Relaxed structures: P21/c TaON(11-1) on P21/c Ag2SiS3(001)

2 cells of TaON(11-1) on 2 of Ag2SiS3(001), with [101] along [010]; the film is strained by +4.4% and +0.5% in the plane and −1.6% along its normal. The learned potential PET-MAD placed the film on the substrate, for up to three pairs of terminations. DFT then relaxed up to 6 Å on each side of the interface, with the rest of the substrate held and the rest of the film rigid, and the same atoms of each slab alone.

The interface (32 Ag, 48 N, 48 O, 48 S, 16 Si and 48 Ta atoms), relaxed in r2SCAN+rVV10:
240
Lattice="0 6.6115 0 -13.175 0 0 0 0 53.76" pbc="T T F"
Ag -8.872 3.221 6.653
Ag -2.284 3.221 6.653
S -7.012 1.689 6.813
S -0.425 1.689 6.813
S -10.606 4.848 6.787
S -4.018 4.848 6.787
Ag -12.759 3.919 7.655
Ag -6.172 3.919 7.655
S -10.076 1.187 8.444
S -3.488 1.187 8.444
Si -7.899 1.073 8.611
Si -1.311 1.073 8.611
Si -9.94 5.642 8.607
Si -3.353 5.642 8.607
S -7.787 5.536 8.881
S -1.199 5.536 8.881
Ag -11.454 2.577 10.028
Ag -4.866 2.577 10.028
S -7.279 2.011 10.382
S -0.692 2.011 10.382
S -10.908 4.996 10.362
S -4.321 4.996 10.362
Ag -8.98 3.529 11.52
Ag -2.392 3.529 11.52
Ag -12.369 0.223 11.551
Ag -5.782 0.223 11.551
S -10.436 1.676 12.647
S -3.848 1.676 12.647
S -7.495 5.317 12.699
S -0.908 5.317 12.699
Ag -9.905 5.88 13.179
Ag -3.317 5.88 13.179
S -6.99 2.176 14.14
S -0.403 2.176 14.14
Si -11.419 2.28 14.399
Si -4.831 2.28 14.399
Si -6.88 4.332 14.436
Si -0.293 4.332 14.436
S -11.309 4.436 14.696
S -4.722 4.436 14.696
Ag -8.394 0.731 15.656
Ag -1.807 0.731 15.656
S -10.804 1.294 16.136
S -4.216 1.294 16.136
S -7.863 4.935 16.188
S -1.276 4.935 16.188
Ag -9.319 3.083 17.315
Ag -2.732 3.083 17.315
Ag -12.517 6.388 17.284
Ag -5.93 6.388 17.284
S -7.386 1.629 18.412
S -0.798 1.629 18.412
S -11.033 4.6 18.464
S -4.446 4.6 18.464
Ag -6.855 4.037 18.944
Ag -0.267 4.037 18.944
S -10.528 1.13 19.904
S -3.94 1.13 19.904
Si -8.369 1.026 20.163
Si -1.781 1.026 20.163
Si -10.418 5.585 20.201
Si -3.83 5.585 20.201
S -8.259 5.482 20.46
S -1.672 5.482 20.46
Ag -11.932 2.574 21.421
Ag -5.344 2.574 21.421
S -7.754 2.011 21.9
S -1.167 2.011 21.9
S -11.401 4.982 21.952
S -4.814 4.982 21.952
Ag -9.467 3.529 23.049
Ag -2.88 3.529 23.049
Ag -12.857 0.223 23.08
Ag -6.27 0.223 23.08
S -8.02 5.367 24.13
S -4.39 1.768 24.172
S -1.345 5.237 24.212
S -10.876 1.616 24.288
Ag -3.672 6.041 24.605
Ag -10.44 5.787 24.749
S -0.921 2.039 25.636
S -7.412 2.379 25.811
Si -7.293 4.556 25.912
Si -11.966 2.184 25.987
Si -5.232 2.488 25.966
Si -0.841 4.191 25.951
S -5.139 4.654 26.115
S -11.85 4.354 26.247
Ag -9.115 0.909 27.062
Ag -2.26 0.572 27.261
S -1.952 4.731 27.635
S -4.458 1.675 27.719
S -8.186 5.264 27.662
S -11.436 1.393 27.852
Ag -6.533 0.329 28.31
Ag -12.789 6.018 28.336
O -8.589 3.031 29.876
O -1.956 6.491 29.877
N -12.795 4.674 30.219
N -9.44 6.061 30.233
N -6.29 1.364 30.318
N -2.815 2.855 30.296
Ta -1.633 4.591 30.528
O -4.251 4.87 30.464
Ta -8.344 1.247 30.634
O -10.654 1.506 30.779
Ta -4.786 2.882 30.852
Ta -11.317 6.138 30.911
O -12.994 0.929 30.995
O -6.463 4.173 31.029
Ta -1.958 1.276 31.231
Ta -12.097 2.821 31.182
Ta -8.535 4.491 31.222
Ta -5.549 6.149 31.187
N -4.069 0.945 31.571
N -10.644 4.222 31.607
N -0.863 3.071 31.808
N -7.52 6.308 31.824
O -8.358 2.378 32.211
O -1.764 5.663 32.156
O -4.549 3.115 32.76
O -11.126 6.38 32.819
N -11.855 2.541 33.183
N -5.264 5.848 33.167
N -2.126 1.329 33.332
N -8.719 4.613 33.353
Ta -4.307 1.072 33.595
Ta -10.89 4.36 33.626
O -6.367 1.391 33.838
Ta -0.7 2.711 33.855
O -12.963 4.696 33.853
Ta -7.299 6.001 33.855
Ta -7.971 2.735 34.101
Ta -1.39 6.036 34.069
O -8.885 0.746 34.173
O -2.3 4.058 34.159
Ta -10.89 1.113 34.372
Ta -4.303 4.424 34.363
N -13.119 0.809 34.587
N -6.52 4.116 34.592
N -9.96 2.938 34.799
N -3.372 6.251 34.776
O -4.13 2.41 35.138
O -10.717 5.716 35.138
O -0.414 2.963 35.831
O -7.002 6.268 35.831
N -7.737 2.415 36.183
N -1.149 5.721 36.183
N -11.174 1.265 36.371
N -4.587 4.57 36.371
Ta -0.211 0.951 36.615
Ta -6.799 4.256 36.615
O -2.248 1.265 36.863
Ta -9.698 2.619 36.896
O -8.835 4.571 36.863
Ta -3.11 5.925 36.896
O -4.737 0.696 37.119
Ta -3.875 2.647 37.086
O -11.325 4.002 37.119
Ta -10.463 5.953 37.086
Ta -6.773 1.013 37.367
Ta -0.185 4.319 37.367
N -8.987 0.696 37.61
N -2.4 4.002 37.61
N -5.832 2.851 37.801
N -12.419 6.157 37.801
O -13.162 2.303 38.153
O -6.574 5.609 38.153
O -9.446 2.856 38.846
O -2.859 6.162 38.846
N -3.594 2.309 39.198
N -10.181 5.614 39.198
N -7.031 1.158 39.386
N -0.444 4.464 39.386
Ta -9.243 0.844 39.631
Ta -2.656 4.149 39.631
O -11.279 1.158 39.879
Ta -5.555 2.512 39.911
O -4.692 4.464 39.879
Ta -12.142 5.818 39.911
O -0.594 0.589 40.134
Ta -12.907 2.541 40.102
O -7.182 3.895 40.134
Ta -6.32 5.846 40.102
Ta -2.63 0.906 40.382
Ta -9.217 4.212 40.382
N -4.844 0.589 40.625
N -11.432 3.895 40.625
N -1.689 2.744 40.816
N -8.276 6.05 40.816
O -9.019 2.196 41.168
O -2.431 5.502 41.168
O -5.303 2.749 41.861
O -11.891 6.055 41.861
N -12.645 2.225 42.206
N -6.057 5.53 42.206
N -2.901 1.056 42.403
N -9.488 4.362 42.403
Ta -5.129 0.74 42.629
Ta -11.717 4.046 42.629
O -7.129 1.112 42.81
O -0.541 4.418 42.81
Ta -1.453 2.434 42.912
Ta -8.041 5.74 42.912
Ta -8.723 2.47 43.133
Ta -2.135 5.776 43.133
O -9.638 0.465 43.152
O -3.05 3.771 43.152
Ta -11.726 0.795 43.385
Ta -5.138 4.101 43.385
N -0.706 0.538 43.671
N -7.294 3.844 43.671
N -10.762 2.614 43.816
N -4.174 5.919 43.816
O -4.867 2.052 44.228
O -11.455 5.357 44.228
O -1.038 2.832 44.795
O -7.626 6.138 44.795
N -8.527 2.113 45.155
N -1.94 5.419 45.155
N -11.947 0.915 45.407
N -5.359 4.22 45.407
Ta -0.868 0.584 45.801
Ta -10.464 2.287 45.818
Ta -7.455 3.89 45.801
Ta -3.876 5.593 45.818
O -2.937 0.946 46.006
O -9.524 4.252 46.006
Ta -4.631 2.283 46.122
Ta -11.218 5.589 46.122
Ta -7.797 0.55 46.402
Ta -1.21 3.856 46.402
O -5.172 0.301 46.477
O -11.759 3.607 46.477
N -9.775 0.474 46.769
N -6.589 2.325 46.771
N -3.187 3.78 46.769
N -0.002 5.63 46.771
O -0.853 2.082 47.12
O -7.44 5.387 47.12

The strained slab of P21/c TaON(11-1) alone (48 N, 48 O and 48 Ta atoms), relaxed in r2SCAN+rVV10:
144
Lattice="0 6.6115 0 -13.175 0 0 0 0 30.72" pbc="T T F"
O -8.565 3.082 6.733
O -1.977 6.388 6.733
N -6.23 1.367 7.113
N -2.832 2.837 7.09
N -12.818 4.674 7.114
N -9.419 6.144 7.091
O -10.859 1.55 7.342
O -4.267 4.856 7.346
Ta -8.207 1.296 7.457
Ta -1.622 4.602 7.458
Ta -4.786 2.88 7.743
Ta -11.375 6.186 7.743
O -13.066 0.886 7.908
O -6.477 4.192 7.904
Ta -12.125 2.85 8.049
Ta -5.537 6.155 8.05
Ta -1.975 1.243 8.064
Ta -8.563 4.55 8.063
N -4.058 0.941 8.449
N -10.645 4.247 8.448
N -0.903 3.036 8.687
N -7.49 6.342 8.687
O -8.372 2.349 9.059
O -1.786 5.655 9.059
O -4.53 3.114 9.634
O -11.118 6.42 9.634
N -11.839 2.545 10.035
N -5.251 5.851 10.035
N -2.127 1.317 10.199
N -8.715 4.623 10.198
Ta -4.288 1.064 10.47
Ta -10.875 4.37 10.47
O -6.364 1.395 10.701
Ta -0.701 2.699 10.713
O -12.952 4.701 10.7
Ta -7.289 6.005 10.713
Ta -7.963 2.734 10.95
Ta -1.375 6.039 10.95
O -8.88 0.746 11.04
O -2.292 4.052 11.04
Ta -10.879 1.121 11.23
Ta -4.292 4.426 11.23
N -13.105 0.811 11.45
N -6.518 4.117 11.45
N -9.95 2.944 11.651
N -3.363 6.25 11.651
O -4.122 2.412 11.998
O -10.709 5.718 11.998
O -0.406 2.965 12.691
O -6.993 6.27 12.691
N -7.729 2.417 13.044
N -1.141 5.723 13.044
N -11.166 1.267 13.231
N -4.579 4.572 13.231
Ta -0.203 0.953 13.476
Ta -6.791 4.258 13.476
O -2.239 1.267 13.724
O -8.827 4.573 13.724
Ta -9.689 2.621 13.757
Ta -3.102 5.927 13.757
Ta -3.867 2.65 13.947
Ta -10.455 5.955 13.947
O -4.729 0.698 13.979
O -11.316 4.004 13.979
Ta -6.764 1.015 14.228
Ta -0.177 4.321 14.228
N -8.979 0.698 14.471
N -2.391 4.004 14.471
N -5.823 2.853 14.661
N -12.411 6.159 14.661
O -13.153 2.305 15.013
O -6.566 5.611 15.013
O -9.438 2.858 15.706
O -2.85 6.164 15.706
N -3.586 2.311 16.059
N -10.173 5.617 16.059
N -7.023 1.16 16.246
N -0.435 4.466 16.246
Ta -9.235 0.846 16.491
Ta -2.648 4.152 16.491
O -11.271 1.16 16.739
O -4.684 4.466 16.739
Ta -5.546 2.514 16.772
Ta -12.134 5.82 16.772
O -0.586 0.591 16.994
Ta -12.899 2.543 16.962
O -7.173 3.897 16.994
Ta -6.312 5.849 16.962
Ta -2.622 0.908 17.243
Ta -9.209 4.214 17.243
N -4.836 0.591 17.486
N -11.423 3.897 17.486
N -1.68 2.747 17.676
N -8.268 6.052 17.676
O -9.011 2.198 18.028
O -2.423 5.504 18.028
O -5.295 2.751 18.721
O -11.882 6.057 18.721
N -12.637 2.227 19.067
N -6.049 5.532 19.067
N -2.892 1.058 19.263
N -9.48 4.364 19.263
Ta -5.121 0.742 19.489
Ta -11.709 4.048 19.489
O -7.12 1.115 19.671
O -0.533 4.42 19.671
Ta -1.445 2.436 19.772
Ta -8.033 5.742 19.772
O -9.63 0.467 20.012
Ta -8.714 2.472 19.993
O -3.042 3.773 20.012
Ta -2.127 5.778 19.993
Ta -11.717 0.797 20.245
Ta -5.13 4.103 20.245
N -0.698 0.54 20.531
N -7.286 3.846 20.531
N -10.753 2.616 20.677
N -4.166 5.921 20.677
O -4.859 2.054 21.089
O -11.447 5.36 21.089
O -1.03 2.834 21.655
O -7.617 6.14 21.655
N -8.519 2.115 22.016
N -1.932 5.421 22.016
N -11.938 0.917 22.267
N -5.351 4.223 22.267
Ta -0.86 0.586 22.661
Ta -10.456 2.289 22.679
Ta -7.447 3.892 22.661
Ta -3.868 5.595 22.679
O -2.928 0.948 22.866
O -9.516 4.254 22.866
Ta -4.622 2.285 22.982
Ta -11.21 5.591 22.982
O -5.163 0.303 23.338
Ta -7.789 0.552 23.263
O -11.751 3.609 23.338
Ta -1.201 3.858 23.263
N -9.766 0.476 23.629
N -6.581 2.327 23.631
N -3.179 3.782 23.629
N -13.168 5.633 23.631
O -0.844 2.084 23.981
O -7.432 5.389 23.981

The interface (32 Ag, 48 N, 48 O, 48 S, 16 Si and 48 Ta atoms), relaxed in r2SCAN+rVV10:
240
Lattice="0 6.6115 0 -13.175 0 0 0 0 53.76" pbc="T T F"
Ag -12.123 6.537 6.587
Ag -5.535 6.537 6.587
S -7.157 1.668 6.663
S -0.57 1.668 6.663
S -10.606 4.672 6.807
S -4.018 4.672 6.807
Ag -12.849 3.821 7.594
Ag -6.262 3.821 7.594
S -10.09 1.165 8.369
S -3.502 1.165 8.369
Si -7.928 1.034 8.504
Si -1.341 1.034 8.504
Si -9.975 5.605 8.574
Si -3.387 5.605 8.574
S -7.828 5.491 8.816
S -1.24 5.491 8.816
Ag -11.444 2.574 9.959
Ag -4.856 2.574 9.959
S -7.282 2.005 10.253
S -0.695 2.005 10.253
S -10.923 4.991 10.347
S -4.335 4.991 10.347
Ag -8.98 3.529 11.445
Ag -2.392 3.529 11.445
Ag -12.369 0.223 11.477
Ag -5.782 0.223 11.477
S -10.436 1.676 12.573
S -3.848 1.676 12.573
S -7.495 5.317 12.625
S -0.908 5.317 12.625
Ag -9.905 5.88 13.105
Ag -3.317 5.88 13.105
S -6.99 2.176 14.065
S -0.403 2.176 14.065
Si -11.419 2.28 14.324
Si -4.831 2.28 14.324
Si -6.88 4.332 14.362
Si -0.293 4.332 14.362
S -11.309 4.436 14.621
S -4.722 4.436 14.621
Ag -8.394 0.731 15.582
Ag -1.807 0.731 15.582
S -10.804 1.294 16.062
S -4.216 1.294 16.062
S -7.863 4.935 16.113
S -1.276 4.935 16.113
Ag -9.319 3.083 17.241
Ag -2.732 3.083 17.241
Ag -12.517 6.388 17.21
Ag -5.93 6.388 17.21
S -7.386 1.629 18.337
S -0.798 1.629 18.337
S -11.033 4.6 18.389
S -4.446 4.6 18.389
Ag -6.855 4.037 18.869
Ag -0.267 4.037 18.869
S -10.528 1.13 19.829
S -3.94 1.13 19.829
Si -8.369 1.026 20.089
Si -1.781 1.026 20.089
Si -10.418 5.585 20.126
Si -3.83 5.585 20.126
S -8.259 5.482 20.386
S -1.672 5.482 20.386
Ag -11.932 2.574 21.346
Ag -5.344 2.574 21.346
S -7.754 2.011 21.826
S -1.167 2.011 21.826
S -11.401 4.982 21.878
S -4.814 4.982 21.878
Ag -12.857 0.223 23.005
Ag -6.27 0.223 23.005
Ag -9.467 3.529 22.974
Ag -2.88 3.529 22.974
S -10.878 1.628 24.014
S -1.419 5.323 24.053
S -4.366 1.708 24.167
S -7.916 5.317 24.284
Ag -10.329 5.864 24.539
Ag -3.831 5.877 24.626
S -0.868 2.151 25.477
Si -11.886 2.225 25.757
S -7.467 2.248 25.752
Si -0.735 4.314 25.755
Si -5.298 2.313 25.953
S -11.738 4.388 25.969
Si -7.339 4.391 26.076
S -5.173 4.482 26.282
Ag -2.368 0.601 26.919
Ag -8.983 0.802 27.079
S -11.379 1.246 27.525
S -1.479 4.978 27.561
S -4.691 1.305 27.685
S -8.355 5.107 27.802
Ag -3.095 3.198 28.019
Ag -10.159 3.32 28.231
O -8.518 2.8 29.936
O -1.978 6.175 29.989
N -2.782 3.163 30.286
O -11.036 4.353 30.306
N -6.093 4.576 30.298
N -12.849 1.234 30.389
N -9.421 6.361 30.365
Ta -8.041 4.646 30.541
O -4.054 1.105 30.745
Ta -1.675 1.35 30.708
Ta -11.402 6.359 30.94
O -6.37 1.711 31.024
Ta -4.716 3.071 30.954
Ta -12.136 3.059 31.236
O -13.064 5.093 31.246
Ta -8.533 1.34 31.274
Ta -1.918 4.741 31.345
Ta -5.455 6.418 31.257
N -10.627 1.7 31.63
N -4.003 5.004 31.69
N -7.412 6.195 31.85
N -0.913 2.905 31.908
O -8.241 3.575 32.202
O -1.78 0.263 32.301
O -11.092 6.126 32.829
O -4.502 2.844 32.855
N -5.223 0.095 33.245
N -11.81 3.393 33.223
N -8.685 1.295 33.373
N -2.089 4.622 33.457
Ta -10.852 1.564 33.658
Ta -4.267 4.88 33.694
O -12.915 1.237 33.905
Ta -0.661 3.24 33.93
O -6.326 4.554 33.918
Ta -7.249 6.534 33.912
Ta -7.939 3.206 34.109
O -8.843 5.181 34.21
Ta -1.341 6.509 34.177
O -2.259 1.887 34.254
Ta -4.256 1.518 34.437
Ta -10.854 4.816 34.424
N -6.5 1.818 34.644
N -13.057 5.128 34.66
N -9.914 2.991 34.833
N -3.337 6.306 34.864
O -10.677 0.22 35.2
O -4.089 3.525 35.2
O -0.373 2.973 35.893
O -6.961 6.279 35.893
N -1.109 0.214 36.246
N -7.696 3.52 36.246
N -4.546 1.365 36.433
N -11.134 4.671 36.433
Ta -6.758 1.679 36.678
Ta -0.171 4.985 36.678
O -8.794 1.365 36.926
O -2.207 4.671 36.926
Ta -3.069 0.011 36.959
Ta -9.657 3.317 36.959
Ta -3.835 3.288 37.149
Ta -10.422 6.594 37.149
O -11.284 1.934 37.181
O -4.697 5.239 37.181
Ta -0.145 1.617 37.43
Ta -6.732 4.922 37.43
N -2.359 1.934 37.673
N -8.947 5.24 37.673
N -5.791 3.084 37.863
N -12.378 6.39 37.863
O -6.534 0.327 38.215
O -13.121 3.632 38.215
O -9.405 3.08 38.908
O -2.818 6.385 38.908
N -10.141 0.321 39.261
N -3.553 3.627 39.261
N -0.403 1.472 39.449
N -6.991 4.778 39.449
Ta -2.615 1.786 39.693
Ta -9.203 5.092 39.693
O -4.651 1.472 39.941
O -11.239 4.777 39.941
Ta -12.101 0.118 39.974
Ta -5.514 3.423 39.974
Ta -6.279 0.089 40.164
O -7.141 2.041 40.197
Ta -12.867 3.395 40.164
O -0.553 5.346 40.197
Ta -9.177 1.723 40.445
Ta -2.589 5.029 40.445
N -11.391 2.041 40.688
N -4.803 5.346 40.688
N -1.648 3.191 40.879
N -8.235 6.497 40.879
O -2.391 0.433 41.231
O -8.978 3.739 41.231
O -5.262 3.186 41.924
O -11.85 6.492 41.924
N -6.017 0.405 42.269
N -12.604 3.711 42.269
N -9.447 1.573 42.465
N -2.86 4.879 42.465
Ta -11.676 1.889 42.692
Ta -5.089 5.195 42.692
O -0.5 1.517 42.873
O -7.088 4.823 42.873
Ta -8 0.195 42.974
Ta -1.413 3.501 42.974
Ta -2.095 0.159 43.196
O -3.01 2.165 43.215
Ta -8.682 3.465 43.196
O -9.597 5.471 43.215
Ta -5.098 1.834 43.448
Ta -11.685 5.14 43.448
N -7.253 2.091 43.733
N -0.666 5.397 43.733
N -4.134 0.016 43.879
N -10.721 3.322 43.879
O -11.414 0.578 44.291
O -4.827 3.884 44.291
O -0.998 3.103 44.857
O -7.585 6.409 44.857
N -1.899 0.516 45.218
N -8.487 3.822 45.218
N -5.319 1.715 45.469
N -11.906 5.021 45.469
Ta -3.836 0.343 45.881
Ta -7.415 2.046 45.864
Ta -10.423 3.649 45.881
Ta -0.827 5.352 45.864
O -9.483 1.683 46.069
O -2.896 4.989 46.069
Ta -11.177 0.346 46.185
Ta -4.59 3.652 46.185
Ta -1.169 2.08 46.465
O -11.718 2.328 46.54
Ta -7.757 5.386 46.465
O -5.131 5.634 46.54
N -13.136 0.305 46.833
N -3.147 2.155 46.831
N -6.549 3.611 46.833
N -9.734 5.461 46.831
O -7.399 0.548 47.183
O -0.812 3.854 47.183
